Relaxed structures from a DFT study of the aqueous equilibrium [Sn(OH)4(H2O)2] + NH2OH ⇌ [Sn(NH2OH)(OH)4(H2O)] + H2O; ligand, in any protonation state: hydroxylamine

They can include metastable forms and fragments. Learned potentials proposed many of the starting structures.

A dissolved species (9 H, 1 N, 6 O and 1 Sn atoms, singlet), relaxed in B3LYP-D4 in a continuum of water:
17
pbc="F F F"
Sn -0.191 -0.555 0.102
N 1.072 1.226 0.841
O 0.33 2.427 0.882
H 1.883 1.382 0.231
H 1.43 1.049 1.787
O -1.615 0.926 -0.03
O 1.627 -1.441 -0.045
O -1.151 -1.994 -0.959
O 0.4 0.475 -1.897
O -0.697 -1.034 2.012
H -0.57 2.132 0.563
H -2.323 0.768 0.614
H 1.539 -2.339 -0.401
H -2.089 -1.77 -1.067
H -0.356 0.688 -2.471
H 0.999 -0.066 -2.438
H -0.288 -1.873 2.276

A dissolved species (7 H, 1 N, 5 O and 1 Sn atoms, singlet), relaxed in B3LYP-D4 in a continuum of water:
14
pbc="F F F"
Sn 0.343 0.403 0.231
N -1.361 -1.159 0.074
O -1.255 -1.973 -1.078
H -1.349 -1.788 0.885
H -2.282 -0.705 0.056
O -1.155 1.622 0.757
O 1.923 1.665 0.341
O 1.089 -0.886 1.567
O 0.4 -0.034 -1.741
H -0.605 -1.475 -1.637
H -0.811 2.494 1.012
H 1.832 2.399 -0.289
H 1.932 -0.56 1.922
H 1.301 -0.003 -2.102

A dissolved species (9 H, 1 N, 6 O and 1 Sn atoms, singlet), relaxed in B3LYP-D4 in a continuum of water:
17
pbc="F F F"
Sn -0.543 -0.018 0.342
N 0.693 -1.137 -1.249
O 0.696 -0.468 -2.494
H 0.318 -2.081 -1.402
H 1.669 -1.24 -0.951
O 0.484 -1.228 1.613
O -1.3 1.316 1.671
O -0.974 1.141 -1.293
O 1.469 1.19 0.342
O -2.17 -1.171 -0.028
H 0.08 0.3 -2.322
H 0.083 -1.213 2.497
H -0.907 1.193 2.55
H -0.708 2.065 -1.169
H 1.367 2.134 0.132
H 1.927 1.158 1.199
H -2.184 -1.941 0.561

A dissolved species (9 H, 1 N, 6 O and 1 Sn atoms, singlet), relaxed in B3LYP-D4 in a continuum of water:
17
pbc="F F F"
Sn 0.261 0.286 0.399
N -0.503 -1.344 -1.053
O 0.562 -2.143 -1.529
H -0.972 -0.936 -1.869
H -1.177 -1.966 -0.591
O 0.338 1.599 -1.155
O 2.056 -0.664 0.053
O -0.36 -1.047 1.795
O -1.972 0.842 0.313
O 0.673 1.692 1.801
H 2.686 -0.082 -0.402
H 0.817 1.213 -1.906
H 0.998 2.504 1.382
H -2.43 0.789 1.17
H -0.17 -0.714 2.686
H 1.352 -1.758 -1.053
H -2.159 1.729 -0.04

A dissolved species (9 H, 1 N, 6 O and 1 Sn atoms, singlet), relaxed in B3LYP-D4 in a continuum of water:
17
pbc="F F F"
Sn -0.088 -0.124 -0.246
N 1.316 1.335 0.836
O 1.109 1.314 2.234
H 2.303 1.107 0.663
H 1.167 2.299 0.514
O 1.176 -1.708 -0.102
O -1.602 -1.607 -1.087
O -1.553 1.27 -0.454
O -0.721 -0.495 1.688
O 0.692 0.372 -2.058
H -0.449 -1.378 1.983
H -2.267 -1.214 -1.68
H 0.196 1.104 -2.457
H 1.683 -1.812 -0.922
H -2.132 1.271 0.324
H -1.219 -2.36 -1.57
H 0.39 0.624 2.335

A dissolved species (7 H, 1 N, 5 O and 1 Sn atoms, singlet), relaxed in B3LYP-D4 in a continuum of water:
14
pbc="F F F"
Sn -0.303 -0.382 -0.269
N 0.853 0.819 1.338
O 1.577 1.905 0.795
H 1.514 0.222 1.85
H 0.204 1.212 2.029
O -1.162 -1.335 -1.837
O -1.861 0.701 0.38
O 0.28 -1.942 0.84
O 1.119 0.502 -1.392
H -1.966 -1.804 -1.564
H -2.653 0.51 -0.148
H -0.031 -2.775 0.449
H 0.825 0.678 -2.3
H 1.605 1.688 -0.171

A dissolved species (9 H, 1 N, 6 O and 1 Sn atoms, singlet), relaxed in B3LYP-D4 in a continuum of water:
17
pbc="F F F"
Sn -0.065 -0.263 0.445
N 0.598 1.103 -2.091
O -0.44 1.088 -1.113
H 0.895 2.078 -2.199
H 0.18 0.818 -2.983
O 0.646 1.226 1.633
O -2.121 0.339 1.169
O 1.87 -0.495 -0.603
O 0.331 -1.626 1.896
O -1.003 -1.696 -0.648
H -2.137 0.745 2.054
H 0.784 -1.206 2.643
H 2.029 -1.389 -0.95
H 0.601 2.072 1.161
H -0.984 -2.542 -0.175
H -2.785 -0.372 1.181
H 1.602 0.12 -1.418

A dissolved species (9 H, 1 N, 6 O and 1 Sn atoms, singlet), relaxed in B3LYP-D4 in a continuum of water:
17
pbc="F F F"
Sn 0.247 0.705 0.338
N 0.383 -1.517 -1.643
O 0.271 -0.098 -1.577
H 1.218 -1.726 -2.2
H -0.424 -1.856 -2.176
O -1.994 0.114 0.175
O -0.4 1.08 2.215
O 0.464 -1.463 0.891
O 2.243 0.955 0.602
O -0.149 2.548 -0.397
H -2.362 0.258 -0.714
H -2.575 0.599 0.785
H 0.358 1.306 2.777
H 0.431 -1.823 -0.087
H -0.306 -1.826 1.36
H 2.641 0.171 1.012
H -0.046 2.572 -1.361

A dissolved species with 12 outer waters (33 H, 1 N, 18 O and 1 Sn atoms, singlet), relaxed in B3LYP-D4 in a continuum of water:
53
pbc="F F F"
Sn -0.671 -0.375 0.242
N 0.182 -1.388 -1.633
O 0.209 -0.498 -2.735
H -0.416 -2.192 -1.892
H 1.139 -1.732 -1.478
O 0.495 -1.676 1.339
O -1.256 0.779 1.844
O -1.44 0.802 -1.245
O 1.198 0.781 0.122
O -2.325 -1.571 0.234
H -0.424 0.22 -2.432
H -0.086 -2.26 1.87
H -0.49 1.246 2.217
H -1.471 1.773 -1.064
H 1.133 1.775 0.011
H 1.792 0.601 0.909
H -2.293 -2.165 1.009
O 1.096 3.397 -0.272
H 1.6 3.935 0.356
H 1.554 3.491 -1.154
O -2.31 -0.645 3.896
H -1.918 -0.09 3.17
H -1.801 -0.418 4.689
O -1.633 3.513 -0.749
H -2.135 3.39 0.09
H -0.692 3.613 -0.486
O 2.462 -2.715 -0.152
H 2.437 -3.682 -0.182
H 1.726 -2.444 0.466
O 2.293 3.433 -2.672
H 2.428 2.467 -2.851
H 1.701 3.741 -3.374
O -2.161 -3.188 -1.935
H -2.317 -2.652 -1.112
H -2.057 -4.099 -1.624
O -1.629 -2.981 2.683
H -1.796 -3.788 3.19
H -1.903 -2.224 3.261
O 2.515 -0.086 2.265
H 1.821 -0.782 2.168
H 3.331 -0.51 1.911
O 4.594 -1.425 0.977
H 5.105 -2.032 1.533
H 3.906 -1.989 0.543
O -3.058 2.76 1.498
H -3.016 3.307 2.297
H -2.426 2.011 1.663
O 2.684 0.753 -2.998
H 3.035 0.5 -3.865
H 1.818 0.29 -2.928
O -3.786 0.086 -2.409
H -2.928 0.344 -1.983
H -3.815 0.6 -3.229
